Relaxed structures from a DFT study of these cases:
- bis(ethylcyclopentadienyl)ruthenium adsorbed on a full inhibitor layer of hexafluoroacetylacetone (enol) (bound by Hhfac → C5HO2F6* + ½ H2; 2.5 per nm²) on bare Ru(0001)
- the reaction Ru(EtCp)2 → C14H17Ru* + H* (by C-H scission; Ru(EtCp)2 = bis(ethylcyclopentadienyl)ruthenium) at a full inhibitor layer of hexafluoroacetylacetone (enol) (bound by Hhfac → C5HO2F6* + ½ H2; 2.5 per nm²) on bare Ru(0001)
- the reaction [C5HF6O2]* + Ru(EtCp)2 → EtCp* + [C5HF6O2]Ru(EtCp)* (Ru(EtCp)2 = bis(ethylcyclopentadienyl)ruthenium) at a full inhibitor layer of hexafluoroacetylacetone (enol) (bound by Hhfac → C5HO2F6* + ½ H2; 2.5 per nm²) on bare Ru(0001)
- bis(ethylcyclopentadienyl)ruthenium adsorbed on a full inhibitor layer of hexafluoroacetylacetone (enol) (bound by Hhfac → C5HO2F6* + ½ H2; 2.5 per nm²), less one molecule per cell, on bare Ru(0001)
- the reaction Ru(EtCp)2 → C14H17Ru* + H* (by C-H scission; Ru(EtCp)2 = bis(ethylcyclopentadienyl)ruthenium) at a full inhibitor layer of hexafluoroacetylacetone (enol) (bound by Hhfac → C5HO2F6* + ½ H2; 2.5 per nm²), less one molecule per cell, on bare Ru(0001)

They can include metastable forms and reference structures, such as a clean host or a free molecule. Learned potentials proposed many of the starting structures, and made any amorphous part.

A slab (C29F18H21O6Ru101), relaxed in r2SCAN+rVV10 with the first 50 atoms held:
175
Lattice="13.485 0 0 -6.7425 11.6784 0 0 0 27.5" pbc="T T F"
Ru 0 1.557 6
Ru 2.697 1.557 6
Ru 5.394 1.557 6
Ru 8.091 1.557 6
Ru 10.788 1.557 6
Ru -1.349 3.893 6
Ru 1.348 3.893 6
Ru 4.045 3.893 6
Ru 6.742 3.893 6
Ru 9.439 3.893 6
Ru -2.697 6.229 6
Ru 0 6.229 6
Ru 2.697 6.229 6
Ru 5.394 6.229 6
Ru 8.091 6.229 6
Ru -4.046 8.564 6
Ru -1.349 8.564 6
Ru 1.348 8.564 6
Ru 4.045 8.564 6
Ru 6.742 8.564 6
Ru -5.394 10.9 6
Ru -2.697 10.9 6
Ru 0 10.9 6
Ru 2.697 10.9 6
Ru 5.394 10.9 6
Ru 1.348 0.779 8.126
Ru 4.045 0.779 8.126
Ru 6.742 0.779 8.126
Ru 9.439 0.779 8.126
Ru 12.136 0.779 8.126
Ru 0 3.114 8.126
Ru 2.697 3.114 8.126
Ru 5.394 3.114 8.126
Ru 8.091 3.114 8.126
Ru 10.788 3.114 8.126
Ru -1.349 5.45 8.126
Ru 1.348 5.45 8.126
Ru 4.045 5.45 8.126
Ru 6.742 5.45 8.126
Ru 9.439 5.45 8.126
Ru -2.697 7.786 8.126
Ru 0 7.786 8.126
Ru 2.697 7.786 8.126
Ru 5.394 7.786 8.126
Ru 8.091 7.786 8.126
Ru -4.046 10.121 8.126
Ru -1.349 10.121 8.126
Ru 1.348 10.121 8.126
Ru 4.045 10.121 8.126
Ru 6.742 10.121 8.126
Ru -0.011 1.558 10.245
Ru 1.357 3.869 10.23
Ru 6.735 3.863 10.231
Ru -0.017 6.244 10.227
Ru 2.709 6.238 10.222
Ru 5.403 6.226 10.226
Ru 8.091 6.233 10.24
Ru -4.053 8.548 10.249
Ru 1.335 8.565 10.241
Ru 4.051 8.582 10.241
Ru -5.396 10.894 10.24
Ru 5.38 1.545 10.28
Ru 2.714 1.566 10.263
Ru 8.091 1.554 10.262
Ru 10.778 1.562 10.265
Ru -1.353 3.889 10.253
Ru 4.049 3.899 10.264
Ru 9.443 3.887 10.259
Ru -2.696 6.235 10.253
Ru -1.342 8.562 10.269
Ru 6.761 8.585 10.272
Ru -2.7 10.907 10.251
Ru -0.012 10.906 10.269
Ru 2.685 10.91 10.262
Ru 5.401 10.906 10.251
Ru 1.362 5.442 12.228
Ru 1.381 0.811 12.31
Ru 6.739 0.796 12.324
Ru 9.416 0.794 12.308
Ru 12.15 0.767 12.294
Ru 2.722 3.145 12.307
Ru 5.376 3.086 12.3
Ru 8.061 3.109 12.284
Ru 0.01 3.175 12.324
Ru -1.323 5.398 12.296
Ru 6.734 5.402 12.276
Ru 9.431 5.435 12.283
Ru 4.077 5.51 12.328
Ru -2.681 7.787 12.293
Ru 2.668 7.807 12.272
Ru 5.362 7.788 12.262
Ru -4.01 10.135 12.273
Ru -1.336 10.116 12.286
Ru 4.037 10.126 12.275
Ru 1.322 10.155 12.29
Ru 4.012 0.705 12.386
Ru 10.768 3.086 12.353
Ru 6.733 10.128 12.442
Ru 8.098 7.717 12.453
Ru -0.005 7.795 12.471
O -0.381 4.56 14.038
O 4.95 6.672 13.964
O -3.679 11.166 14.046
C 0.699 5.448 14.227
C 6.19 6.05 14.219
O 2.366 7.934 14.245
C 1.793 0.063 14.287
O 12.335 0.507 14.276
O 9.198 5.575 14.262
C 1.049 7.972 14.448
C -6 10.684 14.43
H 11.863 2.58 14.488
C 0.201 6.829 14.458
C 8.657 6.759 14.506
C 7.277 7.052 14.452
C 6.097 10.968 14.451
H 7.063 0.797 14.617
F 3.905 10.113 14.634
H 9.945 0.673 14.791
C 10.849 2.752 14.841
F -2.73 7.828 14.836
F 1.256 10.291 14.844
F 2.276 3.788 14.865
H 7.796 9.789 14.947
H -0.732 6.914 15.009
H 6.987 7.94 14.988
C 9.896 1.699 15.145
F 4.945 4.233 15.126
H 6.189 2.212 15.242
C 1.619 4.899 15.295
C 0.682 9.146 15.331
C 5.121 10.162 15.287
C 5.933 5.119 15.381
C -3.92 7.531 15.447
F -0.629 9.384 15.443
C 6.639 1.264 15.526
C 1.936 0.886 15.556
F 3.089 1.566 15.59
F 5.448 8.91 15.575
C 10.511 3.867 15.676
F 7.017 4.412 15.717
H -2.432 4.793 15.703
F 2.542 5.762 15.706
F 0.919 1.733 15.755
H 5.849 0.601 15.885
F -4.4 8.675 15.93
C 8.936 2.202 16.07
C 9.336 3.542 16.401
F 0.92 4.517 16.39
F 4.861 10.764 16.448
F 5.556 5.805 16.481
F -3.601 6.769 16.509
F 1.96 0.062 16.646
C 7.746 1.44 16.57
F 1.172 8.992 16.57
H 8.08 0.452 16.901
Ru 10.913 2.254 17.052
H 8.825 4.192 17.091
H 7.335 1.947 17.448
H -1.379 5.469 17.583
H 13.181 0.465 17.705
H 0.069 3.097 17.986
C 12.484 1.147 18.163
C -0.8 2.551 18.315
C 11.209 0.819 18.696
C -1.254 5.533 18.665
H 4.016 11.517 18.722
H -0.201 5.35 18.884
C 11.536 3.109 18.953
H -1.489 6.55 18.978
C 10.615 2.027 19.17
H 10.281 4.796 19.236
C -2.152 4.53 19.378
H 9.642 2.12 19.63
H -1.974 4.587 20.459

A slab (C29F18H21O6Ru101), relaxed in r2SCAN+rVV10 with the first 50 atoms held:
175
Lattice="13.485 0 0 -6.7425 11.6784 0 0 0 27.5" pbc="T T F"
Ru 0 1.557 6
Ru 2.697 1.557 6
Ru 5.394 1.557 6
Ru 8.091 1.557 6
Ru 10.788 1.557 6
Ru -1.349 3.893 6
Ru 1.348 3.893 6
Ru 4.045 3.893 6
Ru 6.742 3.893 6
Ru 9.439 3.893 6
Ru -2.697 6.229 6
Ru 0 6.229 6
Ru 2.697 6.229 6
Ru 5.394 6.229 6
Ru 8.091 6.229 6
Ru -4.046 8.564 6
Ru -1.349 8.564 6
Ru 1.348 8.564 6
Ru 4.045 8.564 6
Ru 6.742 8.564 6
Ru -5.394 10.9 6
Ru -2.697 10.9 6
Ru 0 10.9 6
Ru 2.697 10.9 6
Ru 5.394 10.9 6
Ru 1.348 0.779 8.126
Ru 4.045 0.779 8.126
Ru 6.742 0.779 8.126
Ru 9.439 0.779 8.126
Ru 12.136 0.779 8.126
Ru 0 3.114 8.126
Ru 2.697 3.114 8.126
Ru 5.394 3.114 8.126
Ru 8.091 3.114 8.126
Ru 10.788 3.114 8.126
Ru -1.349 5.45 8.126
Ru 1.348 5.45 8.126
Ru 4.045 5.45 8.126
Ru 6.742 5.45 8.126
Ru 9.439 5.45 8.126
Ru -2.697 7.786 8.126
Ru 0 7.786 8.126
Ru 2.697 7.786 8.126
Ru 5.394 7.786 8.126
Ru 8.091 7.786 8.126
Ru -4.046 10.121 8.126
Ru -1.349 10.121 8.126
Ru 1.348 10.121 8.126
Ru 4.045 10.121 8.126
Ru 6.742 10.121 8.126
Ru -0.011 1.558 10.245
Ru 1.356 3.87 10.23
Ru 6.735 3.862 10.231
Ru -0.017 6.244 10.228
Ru 2.709 6.238 10.222
Ru 5.4 6.228 10.224
Ru 8.095 6.234 10.234
Ru -4.054 8.548 10.249
Ru 1.337 8.563 10.24
Ru 4.053 8.581 10.246
Ru -5.397 10.893 10.241
Ru 5.381 1.543 10.277
Ru 2.712 1.566 10.262
Ru 8.09 1.553 10.26
Ru 10.778 1.563 10.266
Ru -1.354 3.888 10.256
Ru 4.047 3.899 10.26
Ru 9.444 3.886 10.258
Ru -2.695 6.234 10.252
Ru -1.343 8.56 10.267
Ru 6.758 8.583 10.278
Ru -2.701 10.907 10.252
Ru -0.013 10.905 10.261
Ru 2.687 10.91 10.263
Ru 5.401 10.907 10.254
Ru 1.366 5.448 12.227
Ru 1.382 0.81 12.309
Ru 6.739 0.796 12.305
Ru 9.404 0.794 12.306
Ru 12.148 0.772 12.297
Ru 2.72 3.146 12.307
Ru 5.382 3.073 12.301
Ru 8.059 3.095 12.289
Ru 0.011 3.175 12.326
Ru -1.322 5.4 12.298
Ru 6.737 5.407 12.25
Ru 9.436 5.434 12.281
Ru 4.079 5.506 12.326
Ru -2.681 7.786 12.294
Ru 2.67 7.81 12.276
Ru 5.364 7.777 12.274
Ru -4.012 10.135 12.272
Ru -1.334 10.123 12.284
Ru 4.037 10.128 12.279
Ru 1.318 10.163 12.289
Ru 4.021 0.704 12.39
Ru 10.765 3.086 12.36
Ru 6.731 10.13 12.443
Ru 8.097 7.714 12.452
Ru -0.003 7.799 12.467
O -0.365 4.582 14.038
O 4.965 6.618 13.984
O -3.685 11.158 14.045
C 0.712 5.472 14.228
C 6.213 6.002 14.2
O 2.365 7.968 14.248
C 1.792 0.063 14.285
O 12.334 0.525 14.279
O 9.244 5.583 14.263
C -6.008 10.692 14.433
H 11.896 2.609 14.535
C 8.671 6.747 14.517
C 0.208 6.852 14.461
C 7.286 7.012 14.461
C 1.049 8 14.45
C 6.091 10.984 14.454
F 3.892 10.151 14.642
F -2.739 7.86 14.832
F 1.201 10.339 14.807
H 9.947 0.737 14.882
C 10.898 2.793 14.922
F 2.286 3.806 14.858
H 7.781 9.794 14.948
F 4.991 4.132 15.033
H -0.728 6.931 15.009
H 6.974 7.89 15.002
C 9.931 1.761 15.242
C 1.638 4.922 15.291
C 6.028 4.962 15.281
C 0.668 9.182 15.32
C 5.113 10.177 15.286
F 7.113 4.193 15.417
F -0.646 9.387 15.449
C 1.944 0.897 15.545
C -3.919 7.544 15.452
F 5.433 8.916 15.546
F 3.097 1.575 15.565
F 0.93 1.749 15.74
F 2.569 5.781 15.691
H 7.025 1.611 15.787
C 10.584 3.92 15.75
H -2.342 4.837 15.768
F -4.421 8.68 15.929
C 8.985 2.285 16.168
F 0.945 4.546 16.391
C 9.408 3.62 16.489
F 5.786 5.526 16.485
F -3.58 6.797 16.517
F 4.871 10.763 16.459
F 1.971 0.084 16.642
C 7.75 1.567 16.613
F 1.184 9.059 16.55
H 7.992 0.508 16.739
Ru 10.977 2.303 17.128
H 8.906 4.29 17.168
H -0.26 0.475 17.671
H -1.361 5.529 17.661
H 6.801 3.154 17.756
C 7.103 2.113 17.877
H 0.169 3.096 17.983
H 6.211 1.538 18.127
C 12.559 1.16 18.169
C -0.696 2.56 18.336
C 11.298 0.843 18.742
H 7.791 2.056 18.723
C -1.144 5.558 18.729
H 4.087 11.549 18.764
H -0.077 5.367 18.853
C 11.673 3.125 19.024
H -1.346 6.567 19.092
C 10.744 2.053 19.258
H 10.441 4.801 19.428
C -1.983 4.538 19.486
H 9.794 2.155 19.76
H -1.725 4.576 20.552

A slab (C29F18H21O6Ru101), relaxed in r2SCAN+rVV10 with the first 50 atoms held:
175
Lattice="13.485 0 0 -6.7425 11.6784 0 0 0 27.5" pbc="T T F"
Ru 0 1.557 6
Ru 2.697 1.557 6
Ru 5.394 1.557 6
Ru 8.091 1.557 6
Ru 10.788 1.557 6
Ru -1.349 3.893 6
Ru 1.348 3.893 6
Ru 4.045 3.893 6
Ru 6.742 3.893 6
Ru 9.439 3.893 6
Ru -2.697 6.229 6
Ru 0 6.229 6
Ru 2.697 6.229 6
Ru 5.394 6.229 6
Ru 8.091 6.229 6
Ru -4.046 8.564 6
Ru -1.349 8.564 6
Ru 1.348 8.564 6
Ru 4.045 8.564 6
Ru 6.742 8.564 6
Ru -5.394 10.9 6
Ru -2.697 10.9 6
Ru 0 10.9 6
Ru 2.697 10.9 6
Ru 5.394 10.9 6
Ru 1.348 0.779 8.126
Ru 4.045 0.779 8.126
Ru 6.742 0.779 8.126
Ru 9.439 0.779 8.126
Ru 12.136 0.779 8.126
Ru 0 3.114 8.126
Ru 2.697 3.114 8.126
Ru 5.394 3.114 8.126
Ru 8.091 3.114 8.126
Ru 10.788 3.114 8.126
Ru -1.349 5.45 8.126
Ru 1.348 5.45 8.126
Ru 4.045 5.45 8.126
Ru 6.742 5.45 8.126
Ru 9.439 5.45 8.126
Ru -2.697 7.786 8.126
Ru 0 7.786 8.126
Ru 2.697 7.786 8.126
Ru 5.394 7.786 8.126
Ru 8.091 7.786 8.126
Ru -4.046 10.121 8.126
Ru -1.349 10.121 8.126
Ru 1.348 10.121 8.126
Ru 4.045 10.121 8.126
Ru 6.742 10.121 8.126
Ru 8.083 1.547 10.24
Ru -0.015 1.56 10.234
Ru -1.346 3.891 10.23
Ru 1.355 3.863 10.228
Ru 6.72 3.879 10.235
Ru -0.016 6.24 10.214
Ru 2.714 6.235 10.22
Ru 5.408 6.227 10.234
Ru 8.088 6.226 10.247
Ru -4.05 8.548 10.243
Ru 1.33 8.556 10.24
Ru 4.049 8.583 10.236
Ru -5.393 10.897 10.238
Ru -2.701 10.906 10.246
Ru 5.383 1.55 10.266
Ru 2.712 1.566 10.264
Ru 10.78 1.568 10.251
Ru 4.045 3.898 10.271
Ru 9.445 3.891 10.269
Ru -2.697 6.224 10.274
Ru -1.343 8.552 10.265
Ru 6.762 8.595 10.268
Ru -0.015 10.903 10.262
Ru 2.688 10.896 10.256
Ru 5.398 10.908 10.258
Ru 1.364 5.429 12.214
Ru 1.391 0.823 12.31
Ru 6.704 0.77 12.289
Ru 9.41 0.766 12.306
Ru 12.174 0.798 12.297
Ru 2.719 3.147 12.314
Ru 5.357 3.08 12.297
Ru 8.025 3.072 12.305
Ru -0.004 3.151 12.337
Ru -1.305 5.376 12.33
Ru 6.721 5.427 12.308
Ru 4.086 5.517 12.341
Ru 9.396 5.466 12.34
Ru -2.686 7.794 12.294
Ru 2.669 7.802 12.262
Ru 5.363 7.807 12.252
Ru -4.006 10.134 12.267
Ru -1.337 10.109 12.276
Ru 1.312 10.135 12.28
Ru 4.044 10.119 12.283
Ru 4.033 0.705 12.391
Ru 10.687 3.047 12.404
Ru 8.097 7.745 12.431
Ru -0.007 7.764 12.461
Ru 6.728 10.156 12.454
H 10.809 4.61 13.245
C 9.503 2.375 13.983
O -0.309 4.491 14.046
O 4.959 6.749 13.958
O -3.616 11.184 14.019
C 0.763 5.387 14.224
O 2.374 7.916 14.238
C 1.874 0.108 14.288
O 12.442 0.645 14.296
O 9.142 5.685 14.346
C 6.216 6.181 14.275
C 7.275 7.223 14.44
C 1.06 7.909 14.445
C -5.948 10.763 14.418
C 0.24 6.755 14.46
C 8.646 6.897 14.529
C 6.165 11.095 14.494
H 10.57 0.493 14.593
C 9.635 1.015 14.592
C 8.243 2.902 14.616
H 7.953 3.94 14.604
F 1.115 10.236 14.663
F 2.371 3.741 14.822
F -2.674 7.801 14.798
F 4.067 9.964 14.754
H 6.972 8.129 14.938
H -5.662 9.857 14.925
H -0.696 6.823 15.007
C 1.715 4.854 15.272
C 0.66 9.093 15.282
F 5.139 4.382 15.396
C -3.891 7.673 15.422
C 5.226 10.315 15.408
F -0.648 9.255 15.475
C 8.63 0.844 15.593
C 2.071 0.863 15.593
F 3.221 1.552 15.614
C 7.74 1.941 15.578
C 5.946 5.442 15.574
F 2.644 5.727 15.641
H 5.649 2.102 15.652
F -4.259 8.892 15.798
F 1.063 1.69 15.89
H -2.234 5.105 15.945
F 5.717 9.197 15.936
Ru 9.822 2.607 16.072
H -0.795 2.856 16.075
F 7.074 5.022 16.184
H 8.565 0.004 16.261
C 6.471 2.007 16.369
F 1.062 4.473 16.387
F 4.837 11.085 16.435
F 5.336 6.252 16.462
F -3.65 6.985 16.548
F 1.251 9.079 16.484
C -2.403 4.292 16.632
H -0.599 11.557 16.649
F -4.591 11.658 16.626
C -1.639 3.094 16.697
H 6.444 2.915 16.97
C 6.216 0.789 17.245
C 10.005 4.18 17.564
C 11.256 2.249 17.684
H 9.233 4.913 17.74
H 5.269 0.907 17.774
H 7.002 0.65 17.99
H 11.607 1.269 17.961
C 10.116 2.918 18.23
H 9.208 0.34 18.681
H 8.181 2.663 19.058
C 9.216 2.416 19.314
C 9.357 0.925 19.591
H 10.35 0.688 19.977
H 9.439 2.979 20.228
H 8.626 0.597 20.33

A slab (C29F18H21O6Ru101), relaxed in r2SCAN+rVV10 with the first 50 atoms held:
175
Lattice="13.485 0 0 -6.7425 11.6784 0 0 0 27.5" pbc="T T F"
Ru 0 1.557 6
Ru 2.697 1.557 6
Ru 5.394 1.557 6
Ru 8.091 1.557 6
Ru 10.788 1.557 6
Ru -1.349 3.893 6
Ru 1.348 3.893 6
Ru 4.045 3.893 6
Ru 6.742 3.893 6
Ru 9.439 3.893 6
Ru -2.697 6.229 6
Ru 0 6.229 6
Ru 2.697 6.229 6
Ru 5.394 6.229 6
Ru 8.091 6.229 6
Ru -4.046 8.564 6
Ru -1.349 8.564 6
Ru 1.348 8.564 6
Ru 4.045 8.564 6
Ru 6.742 8.564 6
Ru -5.394 10.9 6
Ru -2.697 10.9 6
Ru 0 10.9 6
Ru 2.697 10.9 6
Ru 5.394 10.9 6
Ru 1.348 0.779 8.126
Ru 4.045 0.779 8.126
Ru 6.742 0.779 8.126
Ru 9.439 0.779 8.126
Ru 12.136 0.779 8.126
Ru 0 3.114 8.126
Ru 2.697 3.114 8.126
Ru 5.394 3.114 8.126
Ru 8.091 3.114 8.126
Ru 10.788 3.114 8.126
Ru -1.349 5.45 8.126
Ru 1.348 5.45 8.126
Ru 4.045 5.45 8.126
Ru 6.742 5.45 8.126
Ru 9.439 5.45 8.126
Ru -2.697 7.786 8.126
Ru 0 7.786 8.126
Ru 2.697 7.786 8.126
Ru 5.394 7.786 8.126
Ru 8.091 7.786 8.126
Ru -4.046 10.121 8.126
Ru -1.349 10.121 8.126
Ru 1.348 10.121 8.126
Ru 4.045 10.121 8.126
Ru 6.742 10.121 8.126
Ru 8.081 1.549 10.236
Ru -0.017 1.567 10.232
Ru 10.782 1.566 10.248
Ru -1.347 3.89 10.237
Ru 1.352 3.867 10.227
Ru 6.722 3.881 10.235
Ru -0.015 6.235 10.207
Ru 2.719 6.234 10.235
Ru 5.409 6.226 10.237
Ru 1.324 8.55 10.231
Ru -4.057 8.556 10.24
Ru 4.049 8.58 10.238
Ru -5.391 10.893 10.236
Ru -2.7 10.91 10.248
Ru 2.715 1.572 10.257
Ru 5.385 1.55 10.267
Ru 4.049 3.901 10.271
Ru 9.447 3.892 10.27
Ru -2.695 6.221 10.273
Ru 8.088 6.225 10.25
Ru -1.352 8.563 10.256
Ru 6.757 8.596 10.272
Ru 0.004 10.9 10.273
Ru 2.681 10.887 10.259
Ru 5.404 10.912 10.258
Ru 1.376 5.453 12.222
Ru 1.391 0.827 12.287
Ru 6.719 0.768 12.292
Ru 9.405 0.759 12.286
Ru 12.179 0.803 12.297
Ru 5.36 3.078 12.298
Ru 8.034 3.074 12.302
Ru 2.726 3.155 12.304
Ru -1.307 5.376 12.331
Ru 6.722 5.428 12.314
Ru 9.403 5.465 12.34
Ru -2.707 7.799 12.278
Ru 2.656 7.817 12.28
Ru 5.359 7.809 12.256
Ru -4.007 10.147 12.27
Ru -1.33 10.125 12.279
Ru 1.364 10.059 12.315
Ru 4.059 10.118 12.276
Ru 4.026 0.724 12.384
Ru 10.685 3.037 12.413
Ru 0.011 3.154 12.352
Ru 4.091 5.519 12.353
Ru 8.085 7.746 12.423
Ru -0.08 7.777 12.425
Ru 6.734 10.16 12.465
H 10.836 4.58 13.266
C 9.504 2.35 13.989
O -0.219 4.577 14.043
O 4.98 6.77 13.973
O -3.621 11.228 14.028
O 1.966 8.572 14.117
C 0.8 5.536 14.218
C 1.863 0.153 14.258
O 12.409 0.63 14.294
C 6.24 6.195 14.286
O 9.175 5.686 14.355
C 0.164 6.86 14.424
C 0.715 8.171 14.447
C -5.937 10.796 14.429
C 9.568 0.949 14.53
C 8.676 6.891 14.546
C 7.309 7.231 14.451
C 6.169 11.096 14.508
H 10.487 0.398 14.563
C 8.223 2.875 14.591
H 7.972 3.923 14.633
F -2.747 8.095 14.641
F 4.113 9.912 14.833
H 7.012 8.138 14.95
F 2.486 4.049 14.998
H -0.781 6.786 14.956
H -5.619 9.908 14.951
F -0.444 10.235 14.956
C 1.752 5.135 15.32
C 8.487 0.736 15.442
F 5.127 4.442 15.439
C -3.842 7.708 15.391
C 2.016 1.032 15.489
F 3.184 1.692 15.486
C 7.648 1.874 15.474
C 0.114 9.114 15.495
C 5.265 10.315 15.455
F 1.026 1.922 15.63
H 5.548 2.007 15.551
C 5.969 5.475 15.594
F 2.603 6.124 15.613
F -4.33 8.814 15.945
H -1.789 4.555 16.025
F 5.805 9.228 16.006
H 1.61 11.525 16.028
Ru 9.7 2.447 16.108
F 7.094 5.023 16.191
C 6.382 1.981 16.262
F -0.828 8.558 16.261
F 1.087 9.52 16.327
F -3.336 6.965 16.379
F 1.087 4.824 16.453
F 5.4 6.31 16.486
F 4.876 11.105 16.468
F 2.016 0.273 16.616
H -0.959 2.086 16.652
C 11.216 3.893 16.73
H 6.36 2.938 16.776
H -0.796 11.589 16.777
C 11.66 2.579 17.061
C 6.151 0.86 17.267
C 10.006 4.138 17.446
H 9.405 5.03 17.397
H 7.014 0.728 17.922
H 5.288 1.099 17.889
C 10.726 2.018 17.983
C 9.699 2.986 18.234
H 10.781 1.034 18.424
H 7.675 3.323 18.787
C 8.578 2.874 19.211
H 8.356 1.82 19.392
H 9.127 4.624 20.376
C 8.924 3.563 20.533
H 9.813 3.117 20.982
H 8.101 3.475 21.243
